Relaxed surfaces of TaNbS6As2Cs8 (P1)

Miller indices refer to the conventional cell with roughly a = 9.0 Å, b = 9.1 Å, c = 8.0 Å, alpha = 101.5°, beta = 101.4°, gamma = 88.3°. A slab's termination, or an adsorbate's site, needn't be the most stable one. Unless it was free, the lattice is the bulk crystal's, which may come from another functional.

A (1-10) slab (4 As, 16 Cs, 2 Nb, 12 S and 2 Ta atoms), relaxed in r2SCAN+rVV10 with the first 12 atoms held:
36
Lattice="7.973 0 0 3.3938 12.51 0 0 0 29.238" pbc="T T F"
As 6.377 7.747 12.601
S 6.575 12.33 12.75
Cs 6.554 0.705 13.247
Cs 2.956 6.025 13.211
S 1.555 2.977 13.812
Cs 4.181 9.923 14.465
Cs 8.161 9.922 14.773
S 5.538 2.98 15.435
Cs 2.566 0.697 15.994
Cs 6.925 6.039 16.03
S 10.554 12.34 16.495
As 2.399 7.756 16.654
Cs 1.855 3.651 8.269
S 7.219 9.043 9.033
Cs 4.566 6.63 9.653
Cs 8.547 12.22 9.782
S 9.048 6.112 10.309
As 0.598 1.416 10.425
Cs 4.7 10.525 10.561
S 4.007 3.076 10.812
Ta 8.104 8.116 10.929
S 9.751 9.473 11.831
Nb 2.378 1.864 11.967
Cs 6.887 4.239 12.219
Cs 2.902 4.24 17.041
Ta 6.35 1.861 17.272
S 5.77 9.491 17.398
Nb 4.125 8.127 18.323
S 7.982 3.067 18.399
Cs 8.678 10.537 18.701
As 4.568 1.418 18.819
S 5.068 6.111 18.939
Cs 4.565 12.228 19.466
Cs 8.547 6.646 19.597
S 3.225 9.054 20.222
Cs 5.839 3.642 20.971

A (1-11) slab (6 As, 24 Cs, 3 Nb, 18 S and 3 Ta atoms), relaxed in r2SCAN+rVV10 with the first 31 atoms held:
54
Lattice="10.8662 0 0 5.6232 11.8545 0 0 0 33.6206" pbc="T T F"
S 9.235 -0.001 12.78
Cs 13.869 8.191 13.048
Ta 8.327 9.76 13.022
S 10.379 8.74 13.248
As 6.604 8.116 13.302
As 12.823 4.931 14.019
Cs 9.049 5.721 14.026
S 8.091 11.399 14.626
Cs 12.124 11.394 14.776
Cs 4.126 2.401 15.098
Cs 10.39 2.41 15.074
Cs 5.128 10.269 15.714
S 7.228 3.121 15.776
Nb 12.658 5.737 16.258
S 13.538 7.871 16.36
Cs 5.925 6.171 16.577
Cs 9.877 9.049 16.833
S 10.475 5.696 16.949
S 2.982 4.322 17.638
Cs 1.993 0.659 17.907
Ta 7.317 2.229 17.881
S 9.369 1.208 18.107
As 5.593 0.584 18.16
As 6.57 9.254 18.877
Cs 13.662 10.043 18.885
S 7.081 3.867 19.485
Cs 11.114 3.862 19.634
Cs 4.136 6.732 19.933
Cs 8.739 6.724 19.957
Cs 4.118 2.737 20.572
S 11.841 7.444 20.635
Cs 9.182 3.697 8.194
As 8.394 0.573 9.106
Cs 11.272 10.324 10.136
Cs 5.146 9.782 10.267
S 8.152 10.666 10.921
Nb 8.073 1.396 11.326
S 8.961 3.541 11.425
Cs 1.405 1.825 11.803
S 5.823 1.387 11.888
Cs 5.718 4.687 12.404
Nb 6.369 10.145 21.125
S 1.609 0.469 21.289
Cs 8.826 1.632 21.607
S 15.043 10.167 21.828
Cs 10.491 10.309 21.782
S 7.466 8.734 22.584
Ta 11.951 6.424 22.711
S 3.088 5.259 22.892
As 10.155 4.845 22.972
Cs 1.572 2.49 24.075
Cs 4.41 8.074 24.313
S 11.809 8.071 24.312
Cs 8.771 7.066 25.134

A (1-10) slab (6 As, 24 Cs, 3 Nb, 18 S and 3 Ta atoms), relaxed in r2SCAN+rVV10 with the first 22 atoms held:
54
Lattice="7.973 0 0 3.3938 12.51 0 0 0 35.5126" pbc="T T F"
S 1.555 2.977 13.812
Cs 4.181 9.923 14.465
Cs 8.161 9.922 14.773
S 5.538 2.98 15.435
Cs 2.566 0.697 15.994
Cs 6.925 6.039 16.03
S 10.554 12.34 16.495
As 2.399 7.756 16.654
Cs 2.94 4.302 16.884
Ta 6.388 1.867 17.244
S 5.833 9.311 17.305
S 8.117 3.049 18.205
Nb 4.105 8.126 18.28
Cs 8.621 10.561 18.637
As 4.67 1.497 18.876
S 4.867 6.079 19.024
Cs 8.241 6.965 19.521
Cs 4.642 12.284 19.486
S 3.241 9.236 20.086
Cs 2.473 3.673 20.739
Cs 6.453 3.671 21.048
S 7.225 9.24 21.709
Cs 1.876 3.639 8.243
S 7.315 9.062 8.95
Cs 4.652 6.609 9.555
Cs 8.576 12.254 9.751
S 9.157 6.132 10.272
As 0.596 1.423 10.414
Cs 4.747 10.521 10.486
S 4.012 3.08 10.804
Ta 8.19 8.137 10.853
S 9.787 9.518 11.814
Nb 2.376 1.872 11.954
Cs 6.925 4.238 12.166
As 6.429 7.737 12.463
S 6.573 12.33 12.701
Cs 3.019 6.039 13.208
Cs 6.544 0.66 13.255
Cs 4.238 6.916 22.268
Cs 8.689 12.305 22.317
S 8.84 6.092 22.809
As 0.746 1.491 23.059
Cs 4.626 10.5 23.366
Ta 8.034 8.129 23.558
S 4.097 3.284 23.689
Nb 2.502 1.894 24.67
S 9.675 9.328 24.678
Cs 7.016 4.28 25.041
As 6.253 7.684 25.106
S 6.862 12.388 25.249
Cs 2.881 6.005 25.769
Cs 6.925 0.381 25.971
S 1.607 2.817 26.574
Cs 7.553 9.889 27.27
